Relaxed structures from a DFT study of S on Si's site at the single Shockley stacking fault (3,1) on (0001) in SiC (P63mc); 4H polytype

They can include metastable forms, forms that only their symmetry keeps from distorting, and reference structures, such as a clean host or a free molecule. Many lattices were held, and may come from another functional. Learned potentials proposed many of the starting structures, and made any amorphous part.

A periodic cell with the fault and a point defect at one site (144 C, 1 S and 143 Si atoms), relaxed in r2SCAN:
288
Lattice="9.2277 -5.3276 0 0 10.6552 0 -1.538 -0.8879 30.2142" pbc="T T T"
Si 4.614 -2.665 0
Si 7.69 -2.665 0
Si 0 -0.001 0
Si 3.076 -0.001 0
Si 6.152 -0.001 -0.001
Si 1.538 2.663 0
Si 4.614 2.663 0
Si 7.69 2.663 0
Si 0 5.327 0
Si 3.076 5.327 -0.001
Si 6.152 5.327 0
Si 1.538 7.991 0
C 4.611 -2.666 1.893
C 7.687 -2.666 1.892
C -0.002 -0.002 1.893
C 3.074 -0.002 1.893
C 6.149 -0.002 1.892
C 1.536 2.661 1.893
C 4.611 2.661 1.892
C 7.687 2.661 1.893
C -0.002 5.325 1.892
C 3.073 5.325 1.892
C 6.149 5.325 1.893
C 1.535 7.989 1.892
Si 7.687 -4.442 2.517
Si 3.073 -1.779 2.517
Si 6.149 -1.779 2.517
Si 1.535 0.885 2.517
Si 4.611 0.885 2.517
Si 7.687 0.885 2.517
Si -0.003 3.549 2.517
Si 3.073 3.549 2.517
Si 6.149 3.549 2.517
Si 1.535 6.213 2.517
Si 4.611 6.213 2.517
Si -0.003 8.877 2.517
C 7.683 -4.444 4.403
C 3.069 -1.78 4.403
C 6.145 -1.78 4.403
C 1.531 0.883 4.403
C 4.607 0.883 4.403
C 7.683 0.883 4.403
C -0.007 3.547 4.403
C 3.069 3.548 4.403
C 6.145 3.547 4.403
C 1.531 6.211 4.403
C 4.607 6.211 4.403
C -0.007 8.875 4.403
Si 6.145 -3.556 5.035
Si 1.531 -0.893 5.035
Si 4.607 -0.893 5.035
Si 7.683 -0.893 5.035
Si -0.007 1.771 5.035
Si 3.069 1.771 5.034
Si 6.145 1.771 5.035
Si 1.53 4.435 5.035
Si 4.607 4.435 5.035
Si 7.683 4.435 5.035
Si -0.007 7.099 5.035
Si 3.069 7.099 5.035
C 6.142 -3.558 6.927
C 1.528 -0.894 6.927
C 4.604 -0.895 6.927
C 7.679 -0.895 6.928
C -0.01 1.769 6.927
C 3.066 1.769 6.927
C 6.142 1.769 6.927
C 1.527 4.434 6.927
C 4.603 4.434 6.927
C 7.68 4.433 6.927
C -0.01 7.097 6.927
C 3.065 7.097 6.928
Si 7.679 -4.446 7.552
Si 3.065 -1.783 7.552
Si 6.141 -1.783 7.553
Si 1.528 0.881 7.551
Si 4.603 0.88 7.551
Si 7.68 0.881 7.552
Si -0.011 3.545 7.552
Si 3.065 3.546 7.551
Si 6.141 3.545 7.551
Si 1.527 6.209 7.553
Si 4.603 6.209 7.552
Si -0.01 8.873 7.552
C 7.677 -4.448 9.438
C 3.063 -1.784 9.439
C 6.139 -1.784 9.44
C 1.526 0.88 9.438
C 4.601 0.879 9.437
C 7.678 0.879 9.439
C -0.013 3.544 9.439
C 3.062 3.545 9.437
C 6.138 3.544 9.437
C 1.525 6.208 9.44
C 4.601 6.209 9.439
C -0.013 8.871 9.438
Si 4.6 -2.671 10.073
Si 7.677 -2.673 10.072
Si -0.013 -0.008 10.07
Si 3.063 -0.009 10.069
Si 6.14 -0.008 10.07
Si 1.525 2.656 10.069
Si 4.599 2.655 10.066
Si 7.676 2.655 10.07
Si -0.013 5.319 10.072
Si 3.063 5.32 10.07
Si 6.138 5.319 10.07
Si 1.524 7.984 10.072
C 4.597 -2.671 11.968
C 7.675 -2.675 11.966
C -0.016 -0.01 11.963
C 3.06 -0.01 11.964
C 6.138 -0.009 11.963
C 1.522 2.654 11.964
C 4.594 2.652 11.954
C 7.673 2.653 11.961
C -0.014 5.316 11.968
C 3.062 5.319 11.963
C 6.135 5.317 11.961
C 1.521 7.983 11.966
Si 7.671 -4.454 12.59
Si 3.058 -1.783 12.591
Si 6.138 -1.784 12.59
Si 1.522 0.878 12.583
Si 4.599 0.879 12.586
Si 7.675 0.879 12.591
Si -0.014 3.539 12.591
Si 3.061 3.543 12.586
Si 6.13 3.539 12.584
Si 1.524 6.206 12.59
Si 4.599 6.206 12.591
Si -0.022 8.87 12.59
C 7.671 -4.457 14.476
C 3.057 -1.779 14.489
C 6.139 -1.785 14.478
C 1.524 0.879 14.479
C 4.6 0.876 14.472
C 7.678 0.877 14.479
C -0.011 3.536 14.49
C 3.06 3.544 14.472
C 6.127 3.537 14.453
C 1.524 6.208 14.477
C 4.599 6.209 14.479
C -0.024 8.871 14.476
Si 6.141 -3.562 15.104
Si 1.502 -0.896 15.078
Si 4.605 -0.893 15.106
Si 7.677 -0.899 15.104
Si -0.024 1.748 15.078
Si 3.072 1.773 15.098
Si 6.137 1.77 15.101
Si 1.53 4.433 15.106
Si 4.602 4.429 15.102
Si 7.658 4.421 15.14
Si -0.014 7.098 15.104
Si 3.061 7.097 15.104
C 6.139 -3.564 16.992
C 1.584 -0.888 16.988
C 4.625 -0.897 16.994
C 7.697 -0.911 16.993
C 6.143 1.744 16.989
C 0.024 1.814 16.988
C 3.09 1.783 16.981
C 4.582 4.446 16.989
C 7.584 4.378 16.951
C 1.536 4.452 16.994
C -0.016 7.097 16.992
C 3.06 7.12 16.993
Si 4.61 -2.667 17.62
Si 7.659 -2.682 17.628
Si 3.115 0.023 17.633
Si 6.156 -0.013 17.617
Si 1.578 2.685 17.633
Si 4.625 2.669 17.606
Si 7.669 2.689 17.59
Si -0.004 5.324 17.62
Si 3.068 5.336 17.617
Si 6.164 5.296 17.59
Si 1.507 7.972 17.628
S 0.486 0.28 17.809
C 4.621 -2.662 19.516
C 7.699 -2.668 19.517
C 0.048 0.027 19.522
C 3.104 0.003 19.522
C 6.163 -0.002 19.514
C 1.555 2.685 19.522
C 4.622 2.667 19.507
C 7.693 2.658 19.498
C 0.006 5.331 19.516
C 3.081 5.337 19.514
C 6.15 5.332 19.498
C 1.54 8 19.517
Si 6.155 -3.559 20.139
Si 4.635 -0.889 20.149
Si 7.697 -0.883 20.142
Si 3.091 1.784 20.146
Si 6.159 1.778 20.134
Si 4.62 4.443 20.134
Si 7.676 4.43 20.087
Si 1.548 4.458 20.149
Si -0.003 7.108 20.139
Si 3.085 7.106 20.142
Si 1.594 -0.895 20.171
Si 0.023 1.826 20.171
C 6.159 -3.549 22.033
C 1.549 -0.885 22.045
C 4.625 -0.886 22.041
C 7.698 -0.886 22.036
C 0.009 1.782 22.045
C 3.085 1.78 22.039
C 6.16 1.779 22.031
C 1.546 4.446 22.041
C 4.622 4.443 22.031
C 7.708 4.449 22.003
C 0.007 7.106 22.033
C 3.083 7.108 22.036
Si 7.698 2.67 22.648
Si 6.163 5.33 22.648
Si 4.622 -2.662 22.662
Si 7.691 -2.659 22.664
Si 0.006 0.002 22.659
Si 3.09 0.006 22.666
Si 6.161 0.005 22.661
Si 1.551 2.672 22.666
Si 4.624 2.668 22.659
Si 0.007 5.332 22.662
Si 3.086 5.331 22.661
Si 1.544 7.988 22.664
C 4.62 -2.662 24.548
C 7.695 -2.662 24.548
C 0.005 0.002 24.544
C 3.082 0.002 24.55
C 6.158 0.003 24.548
C 1.544 2.667 24.55
C 4.62 2.666 24.546
C 7.696 2.669 24.539
C 0.006 5.331 24.548
C 3.083 5.33 24.548
C 6.161 5.328 24.539
C 1.544 7.993 24.548
Si 7.695 -4.438 25.177
Si 3.082 -1.775 25.179
Si 6.157 -1.773 25.179
Si 1.543 0.89 25.179
Si 4.621 0.891 25.18
Si 7.696 0.893 25.176
Si 0.005 3.555 25.179
Si 3.083 3.554 25.179
Si 6.159 3.554 25.175
Si 1.544 6.217 25.179
Si 4.622 6.216 25.176
Si 0.005 8.881 25.177
C 7.693 -4.439 27.07
C 3.079 -1.776 27.072
C 6.155 -1.775 27.072
C 1.541 0.888 27.071
C 4.617 0.889 27.072
C 7.693 0.89 27.07
C 0.003 3.553 27.072
C 3.079 3.552 27.072
C 6.156 3.553 27.069
C 1.542 6.216 27.072
C 4.619 6.215 27.07
C 0.003 8.88 27.07
Si 4.617 -2.664 27.695
Si 7.693 -2.663 27.696
Si 0.003 0 27.696
Si 3.079 0 27.696
Si 6.155 0.001 27.696
Si 1.541 2.664 27.696
Si 4.617 2.665 27.696
Si 7.693 2.665 27.695
Si 0.003 5.329 27.695
Si 3.08 5.328 27.696
Si 6.155 5.328 27.695
Si 1.541 7.992 27.696
C 4.615 -2.665 29.582
C 7.691 -2.665 29.583
C 0.001 -0.001 29.582
C 3.077 -0.001 29.582
C 6.153 0 29.582
C 1.539 2.663 29.582
C 4.615 2.663 29.583
C 7.691 2.663 29.582
C 0.001 5.327 29.582
C 3.077 5.327 29.583
C 6.153 5.327 29.582
C 1.539 7.991 29.583

A periodic cell with the fault and a point defect at one site (144 C, 1 S and 143 Si atoms), relaxed in r2SCAN:
288
Lattice="9.2277 -5.3276 0 0 10.6552 0 -1.538 -0.8879 30.2142" pbc="T T T"
Si 7.692 -2.666 0
Si 0.002 -0.002 0
Si 3.077 -0.002 0
Si 6.153 -0.002 0
Si 1.54 2.662 0
Si 4.615 2.662 0
Si 7.691 2.662 0
Si 0.002 5.326 0
Si 3.078 5.325 0
Si 6.153 5.326 0
Si 1.54 7.989 0
Si 4.616 7.989 0
C 4.616 -2.663 1.893
C 7.692 -2.663 1.893
C 0.002 0 1.893
C 3.078 0 1.893
C 6.154 0 1.893
C 1.54 2.664 1.893
C 4.616 2.664 1.893
C 7.692 2.664 1.893
C 0.002 5.328 1.893
C 3.078 5.328 1.893
C 6.154 5.328 1.893
C 1.54 7.992 1.893
Si 7.692 -4.439 2.517
Si 3.078 -1.775 2.517
Si 6.154 -1.775 2.517
Si 1.54 0.889 2.517
Si 4.616 0.889 2.517
Si 7.692 0.889 2.517
Si 0.002 3.552 2.517
Si 3.078 3.552 2.517
Si 6.154 3.553 2.517
Si 1.54 6.216 2.517
Si 4.616 6.216 2.517
Si 0.002 8.88 2.517
C 7.691 -4.437 4.403
C 3.078 -1.773 4.404
C 6.153 -1.773 4.403
C 1.54 0.891 4.403
C 4.615 0.891 4.403
C 7.691 0.891 4.403
C 0.002 3.555 4.404
C 3.078 3.555 4.404
C 6.153 3.555 4.403
C 1.54 6.219 4.403
C 4.616 6.218 4.403
C 0.002 8.882 4.404
Si 6.153 -3.549 5.035
Si 1.54 -0.885 5.035
Si 4.615 -0.885 5.035
Si 7.691 -0.885 5.035
Si 0.002 1.779 5.035
Si 3.077 1.779 5.035
Si 6.153 1.779 5.035
Si 1.54 4.443 5.035
Si 4.615 4.443 5.035
Si 7.691 4.443 5.035
Si 0.002 7.107 5.035
Si 3.078 7.107 5.035
C 6.152 -3.547 6.928
C 1.539 -0.883 6.928
C 4.614 -0.882 6.928
C 7.69 -0.883 6.927
C 0.001 1.781 6.927
C 3.077 1.781 6.928
C 6.152 1.781 6.927
C 1.539 4.445 6.927
C 4.615 4.445 6.928
C 7.691 4.445 6.928
C 0.001 7.109 6.927
C 3.077 7.109 6.927
Si 7.69 -4.434 7.552
Si 3.077 -1.77 7.552
Si 6.152 -1.77 7.552
Si 1.539 0.894 7.552
Si 4.614 0.894 7.553
Si 7.69 0.894 7.551
Si 0.001 3.558 7.551
Si 3.077 3.557 7.552
Si 6.152 3.558 7.552
Si 1.539 6.222 7.551
Si 4.615 6.222 7.553
Si 0.001 8.885 7.552
C 7.691 -4.431 9.438
C 3.077 -1.767 9.439
C 6.152 -1.768 9.438
C 1.539 0.897 9.438
C 4.614 0.897 9.44
C 7.69 0.897 9.437
C 0.001 3.561 9.437
C 3.078 3.56 9.438
C 6.153 3.561 9.439
C 1.54 6.225 9.437
C 4.615 6.224 9.44
C 0.001 8.888 9.439
Si 4.614 -2.654 10.072
Si 7.69 -2.654 10.069
Si 0.001 0.01 10.069
Si 3.076 0.009 10.072
Si 6.153 0.009 10.07
Si 1.539 2.674 10.069
Si 4.616 2.673 10.072
Si 7.691 2.673 10.069
Si 0.001 5.339 10.066
Si 3.077 5.336 10.07
Si 6.154 5.337 10.072
Si 1.539 8.001 10.069
C 4.612 -2.651 11.968
C 7.69 -2.649 11.96
C 0.001 0.013 11.963
C 3.075 0.013 11.966
C 6.152 0.011 11.963
C 1.539 2.678 11.96
C 4.617 2.676 11.967
C 7.691 2.677 11.963
C 0.001 5.345 11.954
C 3.077 5.339 11.963
C 6.154 5.34 11.966
C 1.539 8.004 11.963
Si 7.693 -4.422 12.589
Si 3.073 -1.763 12.591
Si 6.153 -1.764 12.59
Si 1.536 0.906 12.589
Si 4.615 0.899 12.589
Si 7.691 0.9 12.585
Si 0.001 3.571 12.584
Si 3.076 3.564 12.59
Si 6.155 3.565 12.591
Si 1.539 6.227 12.585
Si 4.614 6.227 12.59
Si 0.001 8.893 12.582
C 7.695 -4.418 14.475
C 3.068 -1.762 14.489
C 6.149 -1.764 14.478
C 1.533 0.909 14.475
C 4.614 0.899 14.477
C 7.688 0.901 14.471
C 0 3.577 14.453
C 3.079 3.563 14.478
C 6.16 3.565 14.489
C 1.54 6.229 14.471
C 4.614 6.227 14.477
C 0 8.892 14.478
Si 6.155 -3.541 15.104
Si 1.527 -0.857 15.077
Si 4.611 -0.876 15.103
Si 7.693 -0.877 15.101
Si 0 1.809 15.139
Si 3.073 1.786 15.104
Si 6.153 1.782 15.105
Si 1.535 4.451 15.101
Si 4.617 4.452 15.103
Si 7.701 4.471 15.077
Si 0 7.104 15.097
Si 3.075 7.11 15.105
C 6.155 -3.538 16.991
C 1.559 -0.931 16.987
C 4.59 -0.886 16.993
C 7.667 -0.868 16.988
C 3.073 1.789 16.991
C 6.139 1.768 16.993
C 0 1.896 16.95
C 4.637 4.441 16.993
C 7.667 4.396 16.987
C 1.561 4.46 16.989
C 0 7.084 16.98
C 3.088 7.096 16.993
Si 4.613 -2.662 17.62
Si 7.722 -2.662 17.59
Si 3.076 0.033 17.628
Si 6.139 -0.001 17.617
Si 7.69 2.615 17.632
Si 1.505 2.666 17.59
Si 4.614 2.665 17.62
Si 0 5.311 17.606
Si 3.088 5.327 17.617
Si 6.152 5.36 17.628
Si 1.536 7.943 17.632
S -0.001 -0.562 17.807
C 4.614 -2.674 19.516
C 7.683 -2.667 19.498
C -0.001 -0.058 19.521
C 3.067 -0.009 19.517
C 6.144 -0.012 19.513
C 7.678 2.635 19.521
C 1.543 2.66 19.498
C 4.612 2.654 19.516
C -0.001 5.316 19.507
C 3.082 5.316 19.513
C 6.159 5.319 19.517
C 1.547 7.963 19.522
Si 6.158 -3.554 20.139
Si 4.614 -0.9 20.142
Si 7.687 -0.899 20.133
Si -0.001 1.79 20.087
Si 3.068 1.773 20.139
Si 6.14 1.754 20.148
Si 1.538 4.429 20.133
Si 4.611 4.427 20.142
Si -0.001 7.083 20.145
Si 3.086 7.082 20.148
Si 1.57 -0.936 20.17
Si 7.656 4.391 20.17
C 6.15 -3.563 22.033
C 1.539 -0.902 22.045
C 4.611 -0.9 22.036
C 7.689 -0.9 22.031
C -0.001 1.752 22.003
C 3.075 1.764 22.033
C 6.148 1.762 22.04
C 1.536 4.427 22.031
C 4.614 4.428 22.036
C 7.687 4.425 22.045
C -0.001 7.09 22.038
C 3.077 7.089 22.041
Si 7.691 -2.678 22.648
Si 1.534 2.649 22.648
Si 4.614 -2.676 22.661
Si -0.001 -0.01 22.659
Si 3.08 -0.008 22.664
Si 6.152 -0.014 22.661
Si 7.688 2.645 22.666
Si 4.612 2.652 22.661
Si -0.001 5.313 22.658
Si 3.074 5.313 22.661
Si 6.146 5.32 22.664
Si 1.538 7.972 22.666
C 4.614 -2.673 24.548
C 7.692 -2.675 24.539
C -0.001 -0.009 24.544
C 3.076 -0.009 24.548
C 6.152 -0.011 24.547
C 1.534 2.653 24.539
C 4.612 2.654 24.548
C 7.689 2.654 24.55
C -0.001 5.318 24.546
C 3.075 5.317 24.547
C 6.151 5.319 24.548
C 1.538 7.981 24.55
Si 7.689 -4.448 25.177
Si 3.077 -1.785 25.18
Si 6.154 -1.786 25.176
Si 1.537 0.88 25.177
Si 4.615 0.879 25.179
Si 7.69 0.877 25.179
Si 0 3.542 25.175
Si 3.073 3.541 25.176
Si 6.15 3.543 25.179
Si 1.537 6.205 25.179
Si 4.612 6.206 25.179
Si 0 8.871 25.179
C 7.69 -4.446 27.07
C 3.077 -1.782 27.072
C 6.154 -1.783 27.07
C 1.538 0.882 27.07
C 4.615 0.882 27.072
C 7.691 0.882 27.072
C 0.001 3.545 27.07
C 3.075 3.545 27.07
C 6.152 3.546 27.072
C 1.538 6.209 27.072
C 4.614 6.209 27.072
C 0.001 8.874 27.071
Si 4.615 -2.669 27.696
Si 7.691 -2.669 27.695
Si 0.001 -0.005 27.696
Si 3.077 -0.005 27.696
Si 6.153 -0.006 27.696
Si 1.538 2.658 27.695
Si 4.614 2.658 27.696
Si 7.69 2.658 27.696
Si 0.001 5.322 27.696
Si 3.076 5.322 27.696
Si 6.152 5.322 27.696
Si 1.539 7.986 27.696
C 4.616 -2.666 29.583
C 7.692 -2.666 29.582
C 0.002 -0.002 29.583
C 3.077 -0.002 29.583
C 6.153 -0.003 29.583
C 1.539 2.661 29.582
C 4.615 2.661 29.583
C 7.691 2.661 29.583
C 0.002 5.325 29.583
C 3.078 5.325 29.583
C 6.154 5.325 29.583
C 1.54 7.989 29.583

A periodic cell with the fault and a point defect at one site (144 C, 1 S and 143 Si atoms), relaxed in r2SCAN:
288
Lattice="9.2277 -5.3276 0 0 10.6552 0 -1.538 -0.8879 30.2142" pbc="T T T"
Si 7.688 -2.665 0.001
Si 3.075 -0.002 0.001
Si 6.15 -0.002 0.001
Si 9.226 -0.002 0.001
Si 1.537 2.662 0.001
Si 4.612 2.662 0.001
Si 7.688 2.662 0.001
Si 3.074 5.326 0.001
Si 6.15 5.326 0.001
Si 9.226 5.326 0.001
Si 1.537 7.99 0.001
Si 4.612 7.99 0.001
C 4.611 -2.667 1.894
C 7.687 -2.666 1.894
C -0.003 -0.002 1.894
C 3.073 -0.003 1.894
C 6.148 -0.002 1.894
C 1.535 2.661 1.894
C 4.611 2.661 1.894
C 7.687 2.661 1.894
C -0.003 5.325 1.894
C 3.073 5.324 1.894
C 6.149 5.325 1.894
C 1.535 7.989 1.894
Si 7.686 -4.442 2.517
Si 3.072 -1.779 2.518
Si 6.148 -1.778 2.517
Si 1.535 0.885 2.518
Si 4.61 0.885 2.519
Si 7.686 0.885 2.518
Si -0.003 3.549 2.518
Si 3.073 3.549 2.519
Si 6.148 3.549 2.518
Si 1.535 6.212 2.517
Si 4.61 6.212 2.518
Si -0.003 8.876 2.517
C 7.684 -4.443 4.403
C 3.07 -1.779 4.405
C 6.146 -1.779 4.404
C 1.533 0.884 4.405
C 4.608 0.885 4.406
C 7.683 0.884 4.404
C -0.005 3.548 4.405
C 3.07 3.547 4.406
C 6.145 3.548 4.405
C 1.533 6.211 4.404
C 4.607 6.211 4.404
C -0.006 8.875 4.403
Si 6.144 -3.555 5.034
Si 1.531 -0.892 5.035
Si 4.608 -0.891 5.036
Si 7.684 -0.893 5.035
Si -0.006 1.771 5.035
Si 3.069 1.772 5.038
Si 6.145 1.772 5.037
Si 1.532 4.435 5.036
Si 4.608 4.436 5.037
Si 7.684 4.436 5.035
Si -0.007 7.098 5.034
Si 3.069 7.1 5.036
C 6.141 -3.555 6.923
C 1.529 -0.893 6.928
C 4.606 -0.891 6.93
C 7.682 -0.894 6.93
C -0.008 1.771 6.928
C 3.066 1.77 6.934
C 6.144 1.771 6.932
C 1.531 4.435 6.93
C 4.606 4.435 6.932
C 7.682 4.435 6.925
C -0.009 7.096 6.923
C 3.067 7.1 6.93
Si 7.678 -4.443 7.55
Si 3.067 -1.779 7.551
Si 6.144 -1.782 7.552
Si 1.525 0.88 7.557
Si 4.606 0.883 7.556
Si 7.683 0.882 7.553
Si -0.007 3.545 7.551
Si 3.068 3.547 7.556
Si 6.147 3.549 7.555
Si 1.529 6.212 7.552
Si 4.605 6.213 7.553
Si -0.009 8.871 7.551
C 7.674 -4.439 9.424
C 3.066 -1.776 9.444
C 6.143 -1.78 9.44
C 7.682 0.88 9.44
C -0.005 3.544 9.444
C 6.148 3.55 9.44
C 1.53 6.211 9.44
C 4.602 6.214 9.44
C -0.007 8.865 9.424
C 1.514 0.874 9.452
C 4.602 0.882 9.45
C 3.065 3.545 9.45
Si 4.604 -2.665 10.067
Si 7.679 -2.677 10.068
Si -0.042 -0.024 10.105
Si 3.049 0.002 10.051
Si 6.148 -0.007 10.073
Si 1.526 2.64 10.051
Si 4.614 2.664 10.072
Si 7.687 2.659 10.075
Si -0.006 5.321 10.067
Si 3.067 5.328 10.074
Si 6.146 5.329 10.075
Si 1.522 7.989 10.068
C -0.144 -0.083 11.908
C 7.675 -2.678 11.963
C 4.594 -2.643 11.963
C 3.114 0.012 11.977
C 6.158 -0.012 11.967
C 7.678 2.625 11.967
C 1.567 2.691 11.977
C 4.624 2.67 11.962
C 0.007 5.301 11.963
C 3.068 5.34 11.967
C 6.112 5.338 11.967
C 1.518 7.986 11.963
Si 7.694 -4.472 12.565
Si 3.042 -1.795 12.596
Si 6.144 -1.78 12.588
Si 4.656 0.912 12.609
Si 7.691 0.87 12.588
Si -0.034 3.533 12.595
Si 3.117 3.577 12.609
Si 6.162 3.558 12.581
Si 1.53 6.212 12.588
Si 4.598 6.226 12.588
Si -0.027 8.899 12.564
S 1.963 1.134 12.776
C 7.685 -4.441 14.468
C 3.074 -1.77 14.476
C 6.153 -1.776 14.477
C 1.573 0.908 14.516
C 4.637 0.889 14.49
C 7.698 0.883 14.478
C 0.004 3.547 14.475
C 3.088 3.572 14.49
C 6.157 3.555 14.477
C 1.538 6.218 14.477
C 4.613 6.226 14.478
C -0.004 8.877 14.468
Si 6.154 -3.551 15.098
Si 1.526 -0.914 15.091
Si 4.623 -0.885 15.105
Si 7.689 -0.887 15.104
Si -0.029 1.779 15.091
Si 3.126 1.805 15.117
Si 6.17 1.781 15.109
Si 1.544 4.447 15.105
Si 7.695 4.444 15.098
Si 4.627 4.454 15.109
Si 0.002 7.106 15.098
Si 3.076 7.103 15.104
C 6.16 -3.547 16.989
C 1.546 -0.873 16.978
C 4.62 -0.885 16.991
C 7.698 -0.885 16.99
C 0.016 1.776 16.978
C 3.097 1.788 17.002
C 6.164 1.782 16.996
C 1.544 4.444 16.991
C 4.625 4.448 16.996
C 7.697 4.444 16.99
C 0.007 7.109 16.989
C 3.082 7.109 16.99
Si 4.622 -2.66 17.621
Si 7.698 -2.661 17.617
Si 0.006 0.003 17.617
Si 3.087 0.009 17.619
Si 6.16 0.005 17.622
Si 1.551 2.669 17.619
Si 4.63 2.674 17.631
Si 7.7 2.67 17.623
Si 0.007 5.333 17.621
Si 3.083 5.333 17.622
Si 6.162 5.334 17.623
Si 1.545 7.998 17.617
C 4.62 -2.661 19.513
C 7.698 -2.662 19.51
C 0.007 0.004 19.51
C 3.081 0.004 19.512
C 6.158 0.003 19.514
C 1.544 2.667 19.512
C 4.623 2.669 19.52
C 7.697 2.668 19.515
C 0.006 5.332 19.513
C 3.082 5.331 19.514
C 6.159 5.332 19.515
C 1.544 7.998 19.51
Si 6.158 -3.548 20.143
Si 1.544 -0.884 20.142
Si 4.619 -0.885 20.143
Si 7.696 -0.885 20.142
Si 0.007 1.779 20.142
Si 3.083 1.78 20.143
Si 6.159 1.779 20.146
Si 1.543 4.443 20.143
Si 4.621 4.445 20.146
Si 7.696 4.444 20.144
Si 0.006 7.108 20.143
Si 3.081 7.108 20.142
C 6.156 -3.549 22.035
C 1.541 -0.886 22.035
C 4.617 -0.886 22.036
C 7.693 -0.887 22.035
C 0.004 1.777 22.035
C 3.08 1.778 22.036
C 6.156 1.777 22.038
C 1.542 4.441 22.035
C 4.618 4.443 22.038
C 7.694 4.442 22.036
C 0.004 7.105 22.035
C 3.079 7.106 22.035
Si 4.617 -2.662 22.66
Si 7.693 -2.662 22.66
Si 0.004 0.002 22.661
Si 3.079 0.002 22.661
Si 6.155 0.001 22.661
Si 1.541 2.665 22.66
Si 4.618 2.666 22.661
Si 7.694 2.666 22.661
Si 0.004 5.329 22.66
Si 3.079 5.33 22.661
Si 6.156 5.33 22.661
Si 1.541 7.993 22.66
C 4.616 -2.663 24.547
C 7.692 -2.663 24.547
C 0.002 0.001 24.547
C 3.078 0.001 24.547
C 6.154 0 24.548
C 1.54 2.664 24.547
C 4.616 2.664 24.548
C 7.692 2.665 24.548
C 0.002 5.328 24.547
C 3.078 5.329 24.548
C 6.154 5.329 24.548
C 1.54 7.992 24.547
Si 7.692 -4.439 25.179
Si 3.078 -1.775 25.179
Si 6.154 -1.776 25.179
Si 1.54 0.888 25.179
Si 4.616 0.888 25.179
Si 7.692 0.888 25.179
Si 0.002 3.552 25.179
Si 3.078 3.552 25.179
Si 6.154 3.552 25.179
Si 1.54 6.216 25.179
Si 4.616 6.216 25.179
Si 0.002 8.88 25.179
C 7.69 -4.44 27.073
C 3.076 -1.777 27.072
C 6.152 -1.777 27.072
C 1.538 0.887 27.072
C 4.614 0.887 27.072
C 7.69 0.887 27.072
C 0 3.551 27.072
C 3.076 3.551 27.072
C 6.152 3.551 27.073
C 1.538 6.215 27.072
C 4.614 6.215 27.072
C 0 8.879 27.073
Si 4.614 -2.665 27.697
Si 7.69 -2.665 27.697
Si 0 -0.001 27.697
Si 3.076 -0.001 27.696
Si 6.152 -0.001 27.697
Si 1.538 2.663 27.697
Si 4.614 2.663 27.697
Si 7.69 2.663 27.696
Si 0 5.327 27.696
Si 3.076 5.327 27.696
Si 6.152 5.327 27.697
Si 1.538 7.991 27.697
C 4.613 -2.665 29.584
C 7.689 -2.665 29.584
C -0.001 -0.001 29.584
C 3.075 -0.002 29.584
C 6.151 -0.002 29.584
C 1.537 2.662 29.584
C 4.613 2.662 29.584
C 7.689 2.662 29.584
C -0.001 5.326 29.584
C 3.075 5.326 29.584
C 6.151 5.326 29.584
C 1.537 7.99 29.584
